Relaxed structures: I4/mmm Hf3Te2(001) on P-3c1 Mg4Nb2O9(0001)

5 cells of Hf3Te2(001) on 3 of Mg4Nb2O9(0001), with [1-10] along [11-20]; the film is strained by +2.6% and −1.3% in the plane and −0.1% along its normal. The learned potential PET-MAD placed the film on the substrate, for up to three pairs of terminations. DFT then relaxed up to 6 Å on each side of the interface, with the rest of the substrate held and the rest of the film rigid, and the same atoms of each slab alone.

The interface (30 Hf, 36 Mg, 18 Nb, 81 O and 20 Te atoms), relaxed in r2SCAN+rVV10:
185
Lattice="5.1378 0 0 -2.5689 13.3485 0 0 0 50.4" pbc="T T F"
Mg -0.002 2.964 6.624
Mg 2.567 7.414 6.624
Mg -0.002 11.863 6.624
O 1.679 0.129 6.972
O 4.184 1.386 6.969
O 1.841 2.925 6.973
O 4.248 4.578 6.972
O 1.615 5.835 6.969
O -0.728 7.375 6.973
O 1.679 9.027 6.972
O -0.954 10.285 6.969
O 1.841 11.824 6.973
Nb 2.567 4.447 7.787
Nb -0.002 8.896 7.787
Nb 2.567 13.346 7.787
Mg 2.568 1.481 8.358
Mg -0.001 5.93 8.358
Mg 2.568 10.38 8.358
O 0.744 1.305 9.285
O 3.324 3.15 9.288
O 1.064 4.442 9.287
O 3.313 5.754 9.285
O 0.755 7.6 9.288
O -1.505 8.891 9.287
O 0.744 10.204 9.285
O -1.814 12.049 9.288
O 1.064 13.341 9.287
Mg -0.001 2.966 10.152
Mg 2.568 7.415 10.152
Mg -0.001 11.865 10.152
Nb 0 0 10.795
Nb 2.569 4.449 10.795
Nb 0 8.899 10.795
O 4.391 1.55 11.607
O 1.6 3.028 11.607
O 4.285 4.321 11.607
O 1.822 5.999 11.607
O -0.969 7.477 11.607
O 1.716 8.771 11.607
O -0.747 10.449 11.607
O 1.6 11.927 11.607
O -0.853 13.22 11.607
Mg 2.569 1.483 12.555
Mg 0 5.933 12.555
Mg 2.569 10.382 12.555
Mg 0 2.966 13.011
Mg 2.569 7.416 13.011
Mg 0 11.865 13.011
O 3.422 0.128 13.96
O 0.969 1.422 13.96
O 3.316 2.9 13.96
O 0.853 4.578 13.96
O 3.538 5.871 13.96
O 0.747 7.349 13.96
O -1.716 9.027 13.96
O 0.969 10.321 13.96
O -1.822 11.799 13.96
Nb 0 0 14.76
Nb 2.569 4.449 14.76
Nb 0 8.899 14.76
Mg 2.569 1.483 15.451
Mg 0 5.933 15.451
Mg 2.569 10.382 15.451
O 1.491 0 16.268
O 4.392 1.291 16.268
O 1.823 3.158 16.268
O 4.06 4.449 16.268
O 1.823 5.741 16.268
O -0.745 7.608 16.268
O 1.491 8.899 16.268
O -0.745 10.19 16.268
O 1.823 12.057 16.268
Mg 0 2.966 17.085
Mg 2.569 7.416 17.085
Mg 0 11.865 17.085
Nb 0 0 17.777
Nb 2.569 4.449 17.777
Nb 0 8.899 17.777
O 0.747 1.55 18.576
O 3.538 3.028 18.576
O 0.853 4.321 18.576
O 3.316 5.999 18.576
O 0.969 7.477 18.576
O 3.422 8.771 18.576
O 0.747 10.449 18.576
O -1.6 11.927 18.576
O 0.853 13.22 18.576
Mg 2.569 1.483 19.525
Mg 0 5.933 19.525
Mg 2.569 10.382 19.525
Mg 0 2.966 19.981
Mg 2.569 7.416 19.981
Mg 0 11.865 19.981
O 1.716 0.128 20.93
O 4.169 1.422 20.93
O 1.822 2.9 20.93
O -0.853 4.578 20.93
O 1.6 5.871 20.93
O -0.747 7.349 20.93
O 1.716 9.027 20.93
O -0.969 10.321 20.93
O 1.822 11.799 20.93
Nb 0 -0.001 21.738
Nb 2.571 4.451 21.741
Nb -0.002 8.898 21.741
Mg 2.567 1.48 22.392
Mg 0.003 5.933 22.383
Mg 2.568 10.386 22.393
O 3.637 0.002 23.244
O 0.751 1.306 23.247
O 3.315 3.141 23.249
O 3.332 5.748 23.241
O -1.506 8.909 23.246
O -1.813 12.049 23.239
O 1.06 4.45 23.251
O 0.746 7.595 23.251
O 0.752 10.204 23.251
Mg -0.004 2.96 24.2
Mg 2.571 7.42 24.185
Mg 0.001 11.873 24.192
Nb 0.003 0 24.734
Nb 2.566 4.435 24.736
Nb -0.001 8.921 24.743
O 1.857 5.973 25.529
O 1.631 11.951 25.55
O -0.881 13.225 25.546
O 4.406 1.505 25.575
O 1.612 3.064 25.586
O 4.244 4.312 25.559
O -0.958 7.528 25.553
O 1.667 8.773 25.578
O -0.733 10.425 25.586
Mg 0.002 5.94 25.845
Mg 2.566 1.487 25.989
Mg 2.565 10.375 25.996
Te 0.861 0.489 28.726
Te 3.462 3.178 28.716
Te 0.881 5.836 28.745
Te 3.444 8.495 28.709
Te 0.856 11.193 28.709
Hf 0.878 3.161 30.044
Hf 0.869 8.517 30.04
Hf -1.699 11.173 30.044
Hf 3.44 0.501 30.051
Hf 3.435 5.84 30.052
Hf 0.875 0.5 31.738
Hf 3.439 3.165 31.737
Hf 0.859 5.838 31.742
Hf 3.436 8.515 31.734
Hf 0.876 11.172 31.734
Hf 3.439 0.5 33.444
Hf 0.871 3.169 33.444
Hf 3.439 5.839 33.444
Hf 0.871 8.509 33.444
Hf -1.698 11.178 33.444
Te 0.869 0.497 34.756
Te 3.437 3.167 34.756
Te 0.869 5.836 34.756
Te 3.437 8.506 34.756
Te 0.869 11.176 34.756
Te 3.439 0.497 37.853
Te 0.87 3.167 37.853
Te 3.439 5.837 37.853
Te 0.87 8.506 37.853
Te -1.698 11.176 37.853
Hf 0.873 0.499 39.167
Hf 3.442 3.169 39.167
Hf 0.873 5.838 39.167
Hf 3.442 8.508 39.167
Hf 0.873 11.178 39.167
Hf 3.441 0.497 40.855
Hf 0.872 3.166 40.855
Hf 3.441 5.836 40.855
Hf 0.872 8.506 40.855
Hf -1.697 11.175 40.855
Hf 0.872 0.497 42.53
Hf 3.44 3.167 42.53
Hf 0.872 5.836 42.53
Hf 3.44 8.506 42.53
Hf 0.872 11.176 42.53
Te 3.441 0.495 43.849
Te 0.872 3.165 43.849
Te 3.441 5.834 43.849
Te 0.872 8.504 43.849
Te -1.697 11.174 43.849

The strained slab of I4/mmm Hf3Te2(001) alone (30 Hf and 20 Te atoms), relaxed in r2SCAN+rVV10:
50
Lattice="5.1378 0 0 -2.5689 13.3485 0 0 0 28.8" pbc="T T F"
Te 0.873 0.503 6.81
Te 3.442 3.173 6.81
Te 0.873 5.843 6.81
Te 3.441 8.512 6.81
Te 0.873 11.182 6.81
Hf 3.442 0.503 8.138
Hf 0.873 3.173 8.138
Hf 3.442 5.843 8.138
Hf 0.873 8.512 8.138
Hf -1.696 11.182 8.138
Hf 0.873 0.503 9.829
Hf 3.442 3.172 9.829
Hf 0.873 5.842 9.829
Hf 3.441 8.512 9.829
Hf 0.873 11.182 9.829
Hf 3.442 0.504 11.539
Hf 0.873 3.174 11.539
Hf 3.442 5.843 11.539
Hf 0.873 8.513 11.539
Hf -1.696 11.182 11.539
Te 0.871 0.501 12.851
Te 3.44 3.171 12.851
Te 0.871 5.84 12.851
Te 3.44 8.51 12.851
Te 0.871 11.18 12.851
Te 3.442 0.501 15.949
Te 0.873 3.171 15.949
Te 3.442 5.841 15.949
Te 0.873 8.51 15.949
Te -1.696 11.18 15.949
Hf 0.875 0.503 17.262
Hf 3.444 3.173 17.262
Hf 0.875 5.843 17.262
Hf 3.444 8.512 17.262
Hf 0.875 11.182 17.262
Hf 3.443 0.501 18.951
Hf 0.875 3.171 18.951
Hf 3.443 5.84 18.951
Hf 0.875 8.51 18.951
Hf -1.694 11.18 18.951
Hf 0.874 0.501 20.625
Hf 3.443 3.171 20.625
Hf 0.874 5.84 20.625
Hf 3.443 8.51 20.625
Hf 0.874 11.18 20.625
Te 3.443 0.499 21.944
Te 0.874 3.169 21.944
Te 3.443 5.839 21.944
Te 0.874 8.508 21.944
Te -1.695 11.178 21.944
